Relaxed structures: In3VO7

Biaxial strain was applied to In3VO7 in the (0001) plane. Positive strain is tensile. Indices refer to the conventional cell of the ordered crystal (R3m). The atoms and the rest of the lattice relaxed, so that the only stress is the imposed one.

In3VO7 (R3m), relaxed in PBEsol (GPAW):
{"group": "R3m", "cell": {"a": 8.611, "c": 7.566}, "sites": [["In", "9b", 0.2035, 0.4071, 0.6715], ["O", "3a", 0, 0, 0.1608], ["O", "9b", 0.075, 0.5375, 0.5654], ["O", "9b", 0.1069, 0.2139, 0.4706], ["V", "3a", 0, 0, 0.3993]]}

In3VO7 (R3m), -2% biaxial strain in the (0001) plane, relaxed in HSE06 (VASP):
{"group": "R3m", "cell": {"a": 8.493, "c": 7.686}, "sites": [["In", "9b", 0.2019, 0.4038, 0.6735], ["O", "3a", 0, 0, 0.1643], ["O", "9b", 0.0765, 0.5383, 0.5648], ["O", "9b", 0.1073, 0.2146, 0.469], ["V", "3a", 0, 0, 0.3968]]}

In3VO7 (R3m), -2% biaxial strain in the (0001) plane, relaxed in PBEsol (GPAW):
{"group": "R3m", "cell": {"a": 8.439, "c": 7.727}, "sites": [["In", "9b", 0.201, 0.4021, 0.6744], ["O", "3a", 0, 0, 0.1615], ["O", "9b", 0.0734, 0.5367, 0.5677], ["O", "9b", 0.1087, 0.2175, 0.4669], ["V", "3a", 0, 0, 0.3943]]}

In3VO7 (R3m), -2% biaxial strain in the (0001) plane, relaxed in r2SCAN (VASP):
{"group": "R3m", "cell": {"a": 8.452, "c": 7.757}, "sites": [["In", "9b", 0.2006, 0.4012, 0.6751], ["O", "3a", 0, 0, 0.1635], ["O", "9b", 0.0752, 0.5376, 0.5673], ["O", "9b", 0.1091, 0.2181, 0.4661], ["V", "3a", 0, 0, 0.394]]}

In3VO7 (R3m), -1% biaxial strain in the (0001) plane, relaxed in HSE06 (VASP):
{"group": "R3m", "cell": {"a": 8.58, "c": 7.606}, "sites": [["In", "9b", 0.2031, 0.4062, 0.672], ["O", "3a", 0, 0, 0.164], ["O", "9b", 0.0772, 0.5386, 0.5637], ["O", "9b", 0.1064, 0.2129, 0.4708], ["V", "3a", 0, 0, 0.3993]]}

In3VO7 (R3m), -1% biaxial strain in the (0001) plane, relaxed in PBEsol (GPAW):
{"group": "R3m", "cell": {"a": 8.525, "c": 7.647}, "sites": [["In", "9b", 0.2023, 0.4047, 0.673], ["O", "3a", 0, 0, 0.1612], ["O", "9b", 0.0742, 0.5371, 0.5665], ["O", "9b", 0.1078, 0.2156, 0.4687], ["V", "3a", 0, 0, 0.3968]]}

In3VO7 (R3m), -1% biaxial strain in the (0001) plane, relaxed in r2SCAN (VASP):
{"group": "R3m", "cell": {"a": 8.538, "c": 7.677}, "sites": [["In", "9b", 0.2019, 0.4038, 0.6737], ["O", "3a", 0, 0, 0.1633], ["O", "9b", 0.076, 0.538, 0.5661], ["O", "9b", 0.1082, 0.2163, 0.4679], ["V", "3a", 0, 0, 0.3966]]}

In3VO7 (R3m), +1% biaxial strain in the (0001) plane, relaxed in HSE06 (VASP):
{"group": "R3m", "cell": {"a": 8.753, "c": 7.441}, "sites": [["In", "9b", 0.2052, 0.4105, 0.669], ["O", "3a", 0, 0, 0.1631], ["O", "9b", 0.0783, 0.5391, 0.5619], ["O", "9b", 0.1048, 0.2096, 0.4743], ["V", "3a", 0, 0, 0.4041]]}

In3VO7 (R3m), +1% biaxial strain in the (0001) plane, relaxed in PBEsol (GPAW):
{"group": "R3m", "cell": {"a": 8.697, "c": 7.482}, "sites": [["In", "9b", 0.2047, 0.4093, 0.67], ["O", "3a", 0, 0, 0.1604], ["O", "9b", 0.0756, 0.5378, 0.5644], ["O", "9b", 0.1061, 0.2122, 0.4724], ["V", "3a", 0, 0, 0.4018]]}

In3VO7 (R3m), +1% biaxial strain in the (0001) plane, relaxed in r2SCAN (VASP):
{"group": "R3m", "cell": {"a": 8.71, "c": 7.512}, "sites": [["In", "9b", 0.2042, 0.4084, 0.6708], ["O", "3a", 0, 0, 0.1625], ["O", "9b", 0.0772, 0.5386, 0.5641], ["O", "9b", 0.1065, 0.2129, 0.4714], ["V", "3a", 0, 0, 0.4015]]}

In3VO7 (R3m), +2% biaxial strain in the (0001) plane, relaxed in HSE06 (VASP):
{"group": "R3m", "cell": {"a": 8.84, "c": 7.358}, "sites": [["In", "9b", 0.2062, 0.4123, 0.6675], ["O", "3a", 0, 0, 0.1626], ["O", "9b", 0.0788, 0.5394, 0.5611], ["O", "9b", 0.104, 0.2081, 0.476], ["V", "3a", 0, 0, 0.4065]]}

In3VO7 (R3m), +2% biaxial strain in the (0001) plane, relaxed in PBEsol (GPAW):
{"group": "R3m", "cell": {"a": 8.783, "c": 7.397}, "sites": [["In", "9b", 0.2057, 0.4114, 0.6684], ["O", "3a", 0, 0, 0.1599], ["O", "9b", 0.0762, 0.5381, 0.5635], ["O", "9b", 0.1053, 0.2106, 0.4743], ["V", "3a", 0, 0, 0.4043]]}

In3VO7 (R3m), +2% biaxial strain in the (0001) plane, relaxed in r2SCAN (VASP):
{"group": "R3m", "cell": {"a": 8.797, "c": 7.427}, "sites": [["In", "9b", 0.2053, 0.4105, 0.6693], ["O", "3a", 0, 0, 0.162], ["O", "9b", 0.0777, 0.5389, 0.5632], ["O", "9b", 0.1056, 0.2113, 0.4732], ["V", "3a", 0, 0, 0.404]]}

In3VO7 (R3m), +2% biaxial strain in the (0001) plane, other dimensions held, relaxed in HSE06 (VASP):
{"group": "R3m", "cell": {"a": 8.84, "c": 7.524}, "sites": [["In", "9b", 0.2056, 0.4112, 0.6679], ["O", "3a", 0, 0, 0.1644], ["O", "9b", 0.0797, 0.5399, 0.5595], ["O", "9b", 0.1037, 0.2073, 0.4769], ["V", "3a", 0, 0, 0.4054]]}

In3VO7 (R3m), +2% biaxial strain in the (0001) plane, other dimensions held, relaxed in PBEsol (GPAW):
{"group": "R3m", "cell": {"a": 8.783, "c": 7.566}, "sites": [["In", "9b", 0.2052, 0.4104, 0.6689], ["O", "3a", 0, 0, 0.1616], ["O", "9b", 0.0774, 0.5387, 0.5616], ["O", "9b", 0.1049, 0.2098, 0.4755], ["V", "3a", 0, 0, 0.4033]]}

In3VO7 (R3m), +2% biaxial strain in the (0001) plane, other dimensions held, relaxed in r2SCAN (VASP):
{"group": "R3m", "cell": {"a": 8.797, "c": 7.595}, "sites": [["In", "9b", 0.2047, 0.4094, 0.6697], ["O", "3a", 0, 0, 0.1638], ["O", "9b", 0.0787, 0.5393, 0.5615], ["O", "9b", 0.1052, 0.2105, 0.4743], ["V", "3a", 0, 0, 0.4028]]}
